Relaxed structures: amorphous SiO2/HfO2 with an oxide layer of 75% Sn and 25% Dy

Each slab has the added oxide between SiO2 below and HfO2 above. Learned potentials melted, quenched and relaxed it. DFT then relaxed only its middle, for up to 12 steps.

A slab (Dy2Hf24O111Si24Sn6), relaxed in r2SCAN:
167
Lattice="10.5 0 0 0 10.5 0 0 0 29" pbc="T T F"
O 3.533 9.895 5.03
O 1.272 0.677 5.119
O 3.287 2.171 5.086
O 3.229 7.18 5.379
O 9.991 2.781 5.473
Si 2.821 0.724 5.633
O 2.45 4.68 5.596
O 9.232 0.253 5.822
O 5.011 3.895 5.773
Si 0.002 1.269 5.88
O 7.404 2.807 5.929
Si 3.462 3.5 5.992
Si 3.416 8.642 6.06
Si 2.376 6.126 6.291
Si 8.826 3.444 6.4
O 8.62 5.064 6.499
O 0.836 6.633 6.453
Si 6.089 3.212 6.777
O 1.993 8.897 6.856
O 7.237 9.408 6.947
O 4.726 8.61 6.994
Si 8.752 9.887 7.121
O 3.221 0.674 7.239
O 6.768 6.92 7.193
O 9.786 8.64 7.294
O 0.48 1.343 7.439
Si 0.744 7.982 7.383
O 5.498 1.942 7.599
O 3.233 3.182 7.592
Si 7.53 5.58 7.615
Si 6.188 8.374 7.611
O 6.457 4.384 7.828
O 3.021 6.167 7.805
O 9.069 2.975 7.943
Si 3.953 1.817 8.141
O 8.807 0.345 8.441
Si 9.789 1.639 8.5
O 1.093 7.57 8.917
O 8.252 5.966 9.025
Si 2.543 6.881 9.217
O 6.138 8.488 9.218
O 3.573 8.061 9.648
O 3.732 1.506 9.692
O 10.434 1.702 9.971
O 10.093 4.721 10.355
O 2.457 5.862 10.449
Si 4.989 8.38 10.35
O 7.573 4.038 10.545
Si 8.587 5.323 10.478
O 4.806 3.664 10.594
Si 3.692 2.532 10.942
O 4.948 9.885 11
O 6.513 1.833 11.21
O 2.259 3.128 11.176
Si 6.291 3.467 11.262
Sn 1.184 4.741 11.405
O 5.322 7.217 11.414
Si 10.414 1.088 11.458
O 9.015 0.311 11.7
O 1.17 0.079 11.818
Si 5.635 0.595 11.799
O 8.388 6.229 11.794
O 4.286 1.576 12.259
O 0.019 2.403 12.45
O 6.039 4.261 12.684
Sn 5.132 5.99 12.903
O 6.584 10.381 12.883
O 0.692 5.7 13.058
Si 8.233 10.448 13.085
O 3.239 5.845 13.38
O 8.792 9.054 13.629
Sn 1.634 9.938 13.63
O 2.261 2.667 13.787
Dy 8.549 6.993 13.78
O 1.603 8.029 13.789
Si 0.682 2.312 13.949
O 8.411 1.227 14.048
Si 1.838 6.425 14.013
O 6.237 7.152 14.114
Hf 3.857 1.847 14.511
O 3.32 10.486 14.506
O 0.557 0.795 14.557
O 0.026 3.443 14.83
O 5.818 2.303 15.043
O 5.624 5.162 15.348
O 1.434 6.035 15.547
Si 5.578 6.803 15.648
Hf 7.614 1.634 15.754
O 4.056 7.188 15.832
O 9.018 6.177 15.875
O 3.52 2.868 16.242
Hf 10.316 4.718 16.264
O 8.594 3.226 16.503
O 7.635 10.335 16.483
Sn 5.352 3.704 16.626
O 6.626 7.333 16.739
Dy 2.642 6.767 17.475
O 6.361 2.15 17.642
O 1.32 4.508 17.723
O 6.746 4.757 17.942
Hf 8.038 6.564 17.927
O 1.369 8.627 17.886
O 4.13 4.718 18.01
O 1.454 1.312 18.064
O 9.091 8.299 18.132
O 3.939 1.261 18.244
O 9.353 4.945 18.171
O 3.965 8.512 18.179
O 9.072 1.387 18.337
Hf 2.697 2.991 18.335
Sn 8.194 10.073 18.329
Sn 8.04 3.203 18.515
Hf 2.665 10.101 18.552
O 6.466 10.096 19.299
O 6.613 6.815 19.416
O 1.379 6.586 19.495
Hf 5.378 1.434 19.595
Hf 5.403 4.969 19.646
Hf 0.184 8.273 19.584
Hf 5.238 8.327 19.649
Hf 0.181 1.373 19.67
Hf 0.281 4.929 19.676
O 1.362 3.117 19.89
O 4.053 3.14 20.019
O 6.592 3.135 19.972
O 1.32 10.087 20.013
O 9.357 3.177 20.097
O 4.168 6.573 20.114
O 9.377 6.597 20.092
O 9.317 10.051 20.069
O 4.076 10.128 20.157
O 5.235 1.368 21.748
O 5.236 4.866 21.748
O 5.237 8.367 21.744
O 10.487 1.359 21.762
O 10.489 4.86 21.764
O 10.489 8.363 21.765
O 2.708 1.363 21.943
O 2.711 4.866 21.946
O 2.708 8.365 21.942
O 7.961 1.372 21.954
O 7.963 4.869 21.953
O 7.965 8.37 21.953
Hf 3.828 3.115 22.229
Hf 9.079 3.118 22.249
Hf 3.827 6.617 22.229
Hf 9.08 6.618 22.249
Hf 3.827 10.115 22.227
Hf 9.079 10.121 22.247
Hf 1.246 1.361 23.342
Hf 6.487 1.371 23.336
Hf 1.248 4.862 23.343
Hf 6.489 4.869 23.336
Hf 1.247 8.363 23.343
Hf 6.489 8.37 23.333
O 5.198 3.122 23.704
O 10.456 3.112 23.717
O 5.196 6.623 23.703
O 10.452 6.611 23.722
O 5.196 10.12 23.701
O 10.452 10.119 23.721
O 2.398 3.112 23.761
O 7.639 3.122 23.771
O 2.394 6.617 23.761
O 7.636 6.62 23.766
O 2.396 10.11 23.761
O 7.636 10.121 23.767

A slab (Dy2Hf24O111Si24Sn6), relaxed in r2SCAN:
167
Lattice="10.5 0 0 0 10.5 0 0 0 29" pbc="T T F"
O 6.418 1.572 5.128
O 4.098 6.416 5.129
O 6.151 4.342 5.154
O 1.29 6.825 5.173
O 8.534 3.008 5.301
O 9.166 7.465 5.273
O 7.341 9.453 5.435
O 0.769 2.7 5.7
Si 6.956 3.012 5.697
O 6.619 6.899 5.705
O 4.811 10.078 5.693
O 10.021 4.987 5.763
Si 5.498 5.743 5.761
Si 6.309 0.128 5.887
Si 10.364 6.546 5.903
Si 2.75 7.057 5.868
Si 7.791 7.989 5.988
Si 9.867 3.431 6.108
O 2.774 8.665 6.099
O 2.642 0.963 6.158
Si 3.431 10.082 6.522
Si 2.055 2.389 6.656
O 3.116 3.634 6.676
O 6.863 2.955 7.33
O 5.06 5.32 7.268
O 2.64 6.227 7.262
O 6.517 0.387 7.472
O 10.346 6.828 7.514
Si 3.524 4.917 7.621
O 8.091 8.083 7.595
O 9.66 3.035 7.683
O 3.594 10.123 8.128
O 1.585 2.335 8.214
Si 6.589 1.735 8.358
Si 9.029 7.041 8.434
O 8.13 5.674 8.608
O 5.046 2.235 8.732
Si 0.294 3.059 8.867
O 3.688 4.475 9.178
O 0.622 4.604 9.311
Si 4.875 3.492 9.723
Si 3.37 10.244 9.721
O 7.197 1.18 9.794
O 6.389 4.092 9.889
O 9.694 7.363 9.913
Si 7.383 5.332 10.018
O 4.863 0.062 10.202
O 10.477 2.205 10.189
O 2.233 0.76 10.296
O 2.995 8.802 10.378
O 6.601 6.598 10.562
Sn 10.433 5.728 10.694
Si 6.354 0.133 10.777
O 6.942 9.122 10.903
O 8.69 4.938 11.004
Si 1.174 1.622 11.195
O 4.482 2.935 11.165
Si 6.408 7.77 11.671
O 1.872 2.872 11.922
O 4.817 7.842 12.011
Si 3.374 8.587 11.956
O 6.137 0.613 12.303
O 0.306 0.804 12.296
O 0.412 5.239 12.414
O 2.055 7.802 12.514
Si 4.729 3.235 12.713
O 3.596 10.045 12.678
O 6.313 3.651 12.95
Dy 8.913 3.998 13.047
O 7.256 7.364 12.97
Si 4.881 0.355 13.316
O 3.741 4.356 13.29
O 8.546 1.952 13.381
Si 10.032 1.349 13.646
O 4.425 1.904 13.634
Hf 1.847 3.94 13.683
O 0.213 2.808 14.047
Sn 1.422 7.398 14.333
O 9.833 7.534 14.547
O 5.361 10.054 14.602
O 10.252 0.207 14.709
O 7.984 5.032 14.745
O 1.834 5.569 14.835
Sn 6.659 3.441 14.889
Sn 7.719 7.193 14.87
O 3.559 7.597 14.896
O 7.907 9.007 15.693
O 5.176 4.31 15.775
O 3.046 0.45 15.921
O 2.254 3.096 15.933
Sn 4.093 9.26 15.941
O 6.009 7.046 16.006
O 1.351 8.507 15.98
Sn 9.908 9.261 15.961
Hf 4.104 5.963 16.124
O 6.981 2.093 16.2
Si 2.961 1.831 16.716
Hf 7.243 0.181 17.221
O 5.565 9.554 17.275
O 9.245 0.038 17.448
O 2.562 5.622 17.423
O 4.353 2.251 17.536
O 9.928 2.782 17.541
O 3.616 8.021 17.523
O 9.872 8.035 17.527
Hf 1.065 3.785 17.791
O 0.071 5.536 17.917
Dy 6.21 3.561 18.041
O 5.064 5.657 17.956
Hf 1.23 7.306 17.969
O 2.014 1.746 18.078
Hf 6.192 7.617 18.137
O 7.675 6.391 18.377
O 7.215 1.496 18.69
O 7.498 9.123 18.765
O 1.464 9.2 18.79
Hf 9.091 2.176 19.242
Hf 9.456 9.17 19.217
O 7.873 3.885 19.338
O 2.403 3.918 19.374
Hf 3.63 5.524 19.387
Hf 9.123 5.488 19.372
Hf 3.504 2.148 19.453
Hf 3.304 8.936 19.457
O 4.19 0.258 19.726
O 2.365 7.031 19.687
O 4.899 3.691 19.831
O 4.98 7.469 19.814
O 10.055 0.453 19.931
O 10.352 3.768 19.877
O 10.148 7.308 19.881
O 3.74 2.067 21.518
O 8.99 2.067 21.521
O 3.74 5.569 21.518
O 8.99 5.567 21.52
O 3.741 9.066 21.517
O 8.99 9.065 21.52
O 1.017 2.064 21.72
O 6.269 2.066 21.716
O 1.018 5.563 21.718
O 6.269 5.565 21.715
O 1.018 9.064 21.717
O 6.268 9.066 21.714
Hf 5.157 0.317 22.002
Hf 10.407 0.312 22.005
Hf 5.157 3.816 22.001
Hf 10.406 3.813 22.006
Hf 5.156 7.316 22
Hf 10.405 7.313 22.005
Hf 2.493 2.063 23.105
Hf 7.742 2.064 23.105
Hf 2.493 5.563 23.105
Hf 7.743 5.565 23.105
Hf 2.494 9.062 23.104
Hf 7.742 9.065 23.104
O 1.348 0.312 23.53
O 3.79 0.315 23.474
O 6.597 0.316 23.527
O 9.039 0.314 23.478
O 1.348 3.813 23.533
O 3.788 3.815 23.473
O 6.597 3.817 23.529
O 9.038 3.816 23.479
O 1.349 7.313 23.53
O 3.79 7.316 23.476
O 6.598 7.316 23.527
O 9.039 7.316 23.48

A slab (Dy2Hf24O111Si24Sn6), relaxed in r2SCAN:
167
Lattice="10.5 0 0 0 10.5 0 0 0 29" pbc="T T F"
O 5.259 4.156 5.137
O 2.559 4.74 5.068
O 4.433 6.752 5.081
O 10.474 4.151 5.404
Si 4.066 5.213 5.515
O 2.59 8.597 5.514
O 5.955 1.586 5.622
O 5.133 9.379 5.577
O 7.864 3.404 5.815
O 10.284 9.016 5.792
Si 4.122 8.143 5.92
Si 6.244 3.152 6.002
Si 1.242 4.993 6.019
O 0.971 6.608 6.051
O 7.634 10.082 6.078
Si 6.064 0.06 6.236
Si 1.165 8.214 6.222
Si 9.262 3.897 6.479
Si 8.955 9.348 6.718
O 3.843 5.244 7.114
O 9.126 5.378 7.121
O 8.441 7.936 7.292
O 5.896 3.523 7.547
O 4.256 7.725 7.519
O 1.379 4.453 7.571
O 5.434 0.229 7.735
O 9.848 2.943 7.694
O 1.408 8.662 7.755
O 6.817 6.023 7.895
O 9.446 10.3 7.932
Si 8.358 6.497 7.971
Si 3.867 6.323 8.308
Si 6.134 4.733 8.609
Si 0.545 3.571 8.668
O 2.635 6.726 9.219
Si 1.672 8.022 9.21
O 4.862 5.485 9.309
Si 9.126 0.284 9.426
O 8.215 1.636 9.545
O 8.571 6.51 9.56
O 1.506 2.768 9.72
O 10.391 4.663 9.696
O 7.035 4.046 9.771
O 0.357 7.359 9.831
O 0.107 0.492 10.01
O 2.17 9.253 10.111
Si 9.965 6.102 10.264
O 8.385 9.706 10.408
Si 7.306 2.621 10.46
O 5.838 1.942 10.797
Si 1.141 10.172 10.971
Si 1.606 2.478 11.348
O 4.67 9.876 11.392
O 1.995 0.912 11.602
Si 5.537 0.727 11.79
O 8.076 2.918 11.856
O 9.734 6.075 11.855
O 0.367 9.189 11.947
Si 8.324 9.975 12.014
O 0.196 2.818 12.079
O 2.74 3.301 12.196
O 6.912 0.164 12.377
O 9.329 0.65 12.508
Si 9.313 2.259 12.689
Sn 8.045 6.574 12.768
O 8.435 8.605 12.872
Si 4.126 9.808 12.943
O 4.576 0.925 13.175
O 2.73 9.123 13.323
Dy 0.103 8.483 13.933
O 5.11 8.903 13.974
Sn 3.02 3.2 14.146
O 9.174 2.647 14.24
O 9.163 6.594 14.42
O 4.788 3.908 14.618
O 1.657 7.147 14.778
Sn 3.483 7.874 14.788
O 0.359 10.205 15.025
O 1.742 4.36 15.055
O 7.839 0.595 15.305
O 2.796 1.677 15.39
Si 8.563 1.985 15.614
O 6.687 5.543 15.579
O 4.066 6.208 15.664
Si 5.176 5.005 15.773
Dy 6.134 9.944 15.797
Sn 1.223 0.847 16.246
Hf 1.151 5.811 16.231
Sn 8.367 6.477 16.227
O 7.517 3.033 16.282
O 3.651 9.097 16.294
O 7.157 8.197 16.422
O 9.956 1.943 16.623
O 10.175 7.527 16.604
O 9.904 4.922 16.709
O 4.942 4.313 17.283
O 1.445 9.955 17.797
O 1.759 4.59 17.874
O 1.886 7.204 17.945
O 1.719 2.019 17.966
O 5.434 9.729 18.011
O 7.611 1.131 18.067
Hf 6.765 2.979 18.116
Hf 10.448 3.432 18.145
O 4.945 1.921 18.158
O 8.144 6.548 18.205
O 5.09 7.227 18.218
Hf 3.551 8.581 18.227
Sn 0.036 8.51 18.334
Hf 3.394 3.221 18.377
O 8.718 9.305 18.369
Hf 6.935 8.349 18.529
O 8.572 3.684 18.714
Hf 1.588 0.691 19.648
O 6.511 4.588 19.561
Hf 1.67 5.95 19.629
O 3.393 10.061 19.604
Hf 8.593 0.457 19.663
Hf 5.296 0.56 19.651
O 3.441 4.727 19.719
O 10.48 4.784 19.741
Hf 5.069 5.94 19.722
Hf 8.437 5.413 19.774
O 10.351 1.996 19.881
O 0.013 9.968 19.901
O 0.016 7.282 19.967
O 3.225 2.113 20.1
O 3.315 7.303 20.118
O 6.889 9.825 20.073
O 6.789 1.979 20.167
O 6.841 7.105 20.198
O 1.593 0.871 21.764
O 5.092 0.872 21.764
O 8.595 0.872 21.765
O 1.592 6.122 21.763
O 5.093 6.123 21.763
O 8.594 6.122 21.762
O 1.593 3.397 21.956
O 5.093 3.398 21.959
O 8.591 3.398 21.956
O 1.592 8.649 21.954
O 5.093 8.649 21.958
O 8.592 8.648 21.956
Hf 3.342 2.282 22.247
Hf 6.842 2.283 22.247
Hf 10.341 2.283 22.246
Hf 3.342 7.534 22.245
Hf 6.842 7.534 22.245
Hf 10.342 7.533 22.245
Hf 1.593 4.868 23.346
Hf 5.093 4.869 23.346
Hf 8.592 4.869 23.346
Hf 1.593 10.118 23.347
Hf 5.093 10.119 23.348
Hf 8.594 10.118 23.348
O 3.342 0.912 23.722
O 6.842 0.911 23.721
O 10.343 0.913 23.721
O 3.342 6.163 23.719
O 6.844 6.162 23.719
O 10.341 6.163 23.719
O 3.343 3.722 23.772
O 6.842 3.721 23.774
O 10.342 3.721 23.769
O 3.342 8.971 23.771
O 6.843 8.97 23.773
O 10.343 8.97 23.77

A slab (Dy2Hf24O111Si24Sn6), relaxed in r2SCAN:
167
Lattice="10.5 0 0 0 10.5 0 0 0 29" pbc="T T F"
O 8.712 0.802 5.195
O 0.924 1.578 5.309
O 3.571 0.845 5.362
O 9.361 3.34 5.437
O 3.072 6.178 5.351
O 2.744 3.464 5.45
O 8.337 8.736 5.636
O 6.132 10.405 5.593
Si 9.87 1.815 5.774
O 0.664 5.128 5.758
O 8.807 6.131 5.846
O 4.128 8.732 5.821
Si 2.43 1.911 5.879
Si 7.721 10.218 5.938
Si 2.249 4.91 5.999
Si 4.583 10.281 6.12
Si 9.651 4.77 6.18
Si 3.612 7.319 6.407
Si 8.448 7.494 6.677
O 4.711 6.505 7.285
O 9.931 1.533 7.378
O 7.008 7.413 7.37
O 2.352 7.602 7.416
O 2.51 1.845 7.506
O 2.392 4.998 7.624
O 7.852 10.403 7.551
O 4.439 0.126 7.723
O 9.295 4.494 7.753
O 7.606 2.42 8.047
O 9.434 7.773 7.954
O 6.715 4.896 8.135
Si 6.062 6.389 8.145
Si 8.604 1.15 8.232
Si 3.667 1.329 8.524
Si 7.96 3.932 8.505
Si 2.115 6.365 8.455
O 4.771 2.489 8.9
O 0.686 6.403 9.156
Si 9.918 7.361 9.435
O 3.184 6.432 9.673
O 5.998 6.842 9.698
O 8.74 0.813 9.796
O 3.125 0.624 9.859
O 8.278 3.917 10.075
O 8.704 6.534 10.084
Si 4.447 3.141 10.407
O 5.16 4.56 10.476
O 10.346 8.462 10.559
O 2.845 3.344 10.68
O 0.056 2.068 10.959
Si 8.693 5.195 10.983
Si 5.846 5.896 10.997
O 3.232 8.677 10.966
Si 3.312 7.09 11.129
Si 2.915 10.246 11.191
Si 9.159 1.327 11.287
O 10.217 4.992 11.447
O 5.261 2.259 11.504
Sn 1.096 3.577 11.546
O 1.365 10.339 11.542
O 7.216 5.441 11.796
O 4.76 6.731 11.897
Si 0.138 9.371 11.877
O 6.285 10.217 11.999
O 2.283 6.311 12.129
O 8.156 2.116 12.235
O 9.36 10.367 12.153
O 3.769 0.366 12.407
Si 5.308 0.906 12.41
O 0.524 8.651 13.287
O 1.127 3.411 13.449
Dy 7.174 3.397 13.627
O 8.176 7.704 13.608
O 4.502 4.419 13.696
O 8.838 4.891 13.68
Dy 7.444 9.717 13.675
Sn 3.26 6.062 13.846
O 5.871 1.431 13.884
O 3.034 8.177 14.164
Si 8.622 6.368 14.357
Si 1.622 9.007 14.465
O 1.784 0.088 14.682
O 10.217 6.43 14.872
Hf 0.197 4.212 14.953
O 5.464 9.515 14.976
O 8.979 2.825 15.105
O 2.162 5.107 15.254
O 4.52 6.377 15.414
O 7.618 6.106 15.608
O 3.84 2.199 15.684
Sn 4.366 4.2 15.687
O 7.649 0.266 15.838
O 6.385 3.55 15.826
Hf 5.356 0.794 15.856
O 1.348 8.397 15.963
Hf 4.213 8.261 16.076
Hf 2.074 1.296 16.312
O 0.801 2.882 16.349
Sn 9.098 1.557 16.637
Sn 0.099 7.094 16.72
O 3.652 10.248 16.776
Sn 7.682 4.683 16.974
O 0.304 0.47 17.097
O 9.899 5.154 17.083
O 5.918 8.105 17.154
O 8.956 8.09 17.382
O 4.491 4.301 17.603
Hf 7.368 9.539 17.721
O 5.805 0.39 17.852
O 8.589 3.117 17.866
O 3.596 7.376 17.901
O 8.704 0.386 18.331
O 2.626 1.702 18.265
O 7.241 5.922 18.506
O 0.784 7.166 18.571
Hf 10.411 3.923 18.836
O 1.779 4.372 18.902
Hf 5.56 7.131 18.912
Hf 3.928 0.317 18.988
Hf 0.144 0.187 19.129
Hf 3.588 3.741 19.238
O 2.028 9.689 19.176
Hf 8.913 7.267 19.336
O 7.17 8.395 19.372
Hf 2.469 7.772 19.456
O 10.421 2.071 19.727
O 4.592 2.022 19.819
O 9.725 5.474 19.833
O 4.498 5.597 19.825
O 4.476 8.851 19.764
O 9.903 8.976 19.867
O 8.544 0.263 21.45
O 3.292 3.756 21.442
O 8.547 3.775 21.442
O 3.298 7.246 21.448
O 8.55 7.274 21.44
O 3.292 0.269 21.451
O 5.816 0.267 21.645
O 0.569 3.768 21.644
O 5.821 3.765 21.63
O 0.577 7.268 21.64
O 5.823 7.262 21.631
O 0.57 0.265 21.656
Hf 4.7 2.017 21.932
Hf 9.958 2.018 21.934
Hf 4.701 5.512 21.926
Hf 9.957 5.52 21.927
Hf 4.709 9.011 21.929
Hf 9.957 9.015 21.939
Hf 2.042 0.263 23.039
Hf 7.288 0.267 23.03
Hf 2.041 3.764 23.031
Hf 7.285 3.77 23.022
Hf 2.04 7.259 23.033
Hf 7.291 7.265 23.022
O 3.331 2.017 23.408
O 8.577 2.024 23.396
O 3.331 5.503 23.402
O 8.578 5.524 23.393
O 3.333 9.007 23.396
O 8.581 9.016 23.406
O 0.89 2.018 23.464
O 6.138 2.023 23.455
O 0.888 5.518 23.46
O 6.136 5.516 23.451
O 0.892 9.01 23.47
O 6.142 9.013 23.454

A slab (Dy2Hf24O111Si24Sn6), relaxed in r2SCAN:
167
Lattice="10.5 0 0 0 10.5 0 0 0 30" pbc="T T F"
O 4.519 5.859 5.499
O 6.736 7.377 5.638
O 4.384 8.617 5.6
O 4.951 3.143 5.833
O 5.227 0.574 6.035
O 8.844 5.83 5.976
Si 5.155 7.275 6.022
O 8.979 3.137 6.175
O 2.621 10.382 6.287
O 0.638 4.596 6.432
Si 4.517 4.554 6.49
Si 4.161 9.939 6.507
Si 8.043 7.101 6.572
O 9.036 8.365 6.634
O 8.569 0.456 6.681
O 1.422 2.11 6.742
Si 9.541 4.578 6.691
Si 5.426 1.963 6.85
Si 8.461 1.982 7.197
O 3.075 4.313 7.183
Si 1.598 0.597 7.323
Si 1.624 3.633 7.297
O 6.899 2.22 7.416
Si 9.264 9.726 7.471
O 0.322 10.137 7.516
O 5.689 4.797 7.597
O 5.017 7.252 7.648
O 7.51 6.721 8.07
O 4.37 9.854 8.146
O 4.508 1.939 8.204
O 9.303 4.631 8.325
Si 6.006 6.187 8.369
O 9.339 2.092 8.578
O 2.257 0.732 8.802
O 1.1 3.578 8.85
O 8.564 9.489 8.938
Si 3.866 0.668 8.988
Si 10.008 3.449 9.21
O 5.8 6.005 9.939
O 10.393 7.793 10.29
Si 9.133 8.902 10.343
O 4.228 0.338 10.52
O 4.482 8.122 10.636
O 9.615 3.725 10.749
O 2.184 9.259 10.969
Si 4.975 6.676 11.154
O 7.855 8.367 11.176
Si 3.769 9.439 11.228
O 10.076 9.89 11.281
Si 0.741 8.712 11.39
O 3.748 5.727 11.576
O 8.457 5.939 11.884
O 7.284 3.6 12.008
Si 8.741 4.349 11.97
O 1.571 3.394 12.276
Si 7.621 7.247 12.325
O 6.027 6.894 12.39
Sn 3.239 4.236 12.735
O 4.792 3.039 12.781
O 4.172 9.545 12.77
O 9.259 1.425 12.893
O 0.903 8.013 12.854
Si 6.292 3.351 13.255
O 9.492 4.129 13.392
Sn 0.242 2.583 13.59
O 8.069 7.772 13.794
Si 8.322 1.264 14.214
O 6.922 2.175 14.236
O 6.261 4.659 14.242
Si 3.739 9.587 14.315
O 3.274 5.302 14.411
Si 0.887 8.663 14.364
O 2.094 9.767 14.416
O 9.999 9.469 14.478
O 7.653 10.305 14.475
O 1.777 2.455 14.816
Si 8.495 8.961 14.839
O 4.219 0.46 15.007
O 4.156 8.223 15.05
O 9.38 1.902 15.309
Sn 4.692 6.385 15.369
Sn 7.676 5.175 15.577
O 9.505 5.737 15.593
O 1.015 7.653 15.59
O 6.509 6.711 15.918
Sn 2.728 1.179 16.215
Dy 2.239 4.341 16.265
O 3.856 2.851 16.407
O 8.488 8.54 16.413
Dy 5.892 1.948 16.685
O 7.446 3.766 16.892
O 1.046 0.403 17.041
O 4.006 5.553 17.027
Sn 10.212 6.959 16.961
O 7.747 0.758 17.108
O 0.705 3.11 17.248
Hf 9.71 1.736 17.383
O 4.142 0.523 17.579
O 1.209 5.792 17.568
Hf 7.877 9.657 18.36
O 9.935 8.237 18.502
O 5.834 3.1 18.648
O 9.335 5.721 18.612
O 6.041 8.524 18.603
O 9.549 0.248 18.804
O 9.31 3.113 18.805
O 2.616 3.801 18.792
Hf 4.459 4.695 18.82
O 6.212 5.75 18.779
O 2.694 8.784 18.823
Hf 0.902 9.856 18.916
Hf 0.516 4.358 18.955
Hf 7.746 4.436 19.088
Hf 4.56 9.904 19.157
O 6.506 0.39 19.381
O 1.608 0.914 19.726
O 4.109 6.215 20.074
O 0.907 6.178 20.214
Hf 6.168 7.241 20.211
Hf 9.55 7.164 20.314
Hf 2.514 7.413 20.345
O 4.213 0.965 20.414
Hf 5.971 2.046 20.403
Hf 2.621 2.409 20.382
O 7.945 8.606 20.413
O 7.866 6.051 20.602
O 7.502 3.381 20.748
O 0.788 8.736 20.725
O 0.958 3.514 20.769
O 4.42 3.526 20.754
O 4.425 8.623 20.792
O 2.592 2.276 22.434
O 6.085 2.273 22.435
O 9.579 2.273 22.436
O 2.589 7.532 22.409
O 6.082 7.527 22.413
O 9.581 7.528 22.41
O 2.589 4.802 22.619
O 6.084 4.8 22.63
O 9.585 4.799 22.625
O 2.591 10.059 22.607
O 6.094 10.057 22.61
O 9.589 10.057 22.608
Hf 0.837 3.687 22.917
Hf 4.336 3.684 22.921
Hf 7.834 3.686 22.922
Hf 0.84 8.942 22.888
Hf 4.341 8.939 22.889
Hf 7.839 8.939 22.892
Hf 2.592 1.018 24.012
Hf 6.091 1.018 24.014
Hf 9.589 1.018 24.013
Hf 2.588 6.28 23.998
Hf 6.085 6.28 24.005
Hf 9.586 6.28 24
O 0.838 2.313 24.387
O 4.338 2.312 24.396
O 7.834 2.314 24.397
O 0.839 5.132 24.434
O 4.333 5.13 24.442
O 7.837 5.133 24.44
O 0.836 7.572 24.359
O 4.334 7.572 24.367
O 7.834 7.572 24.368
O 0.841 10.37 24.426
O 4.342 10.368 24.426
O 7.843 10.369 24.431
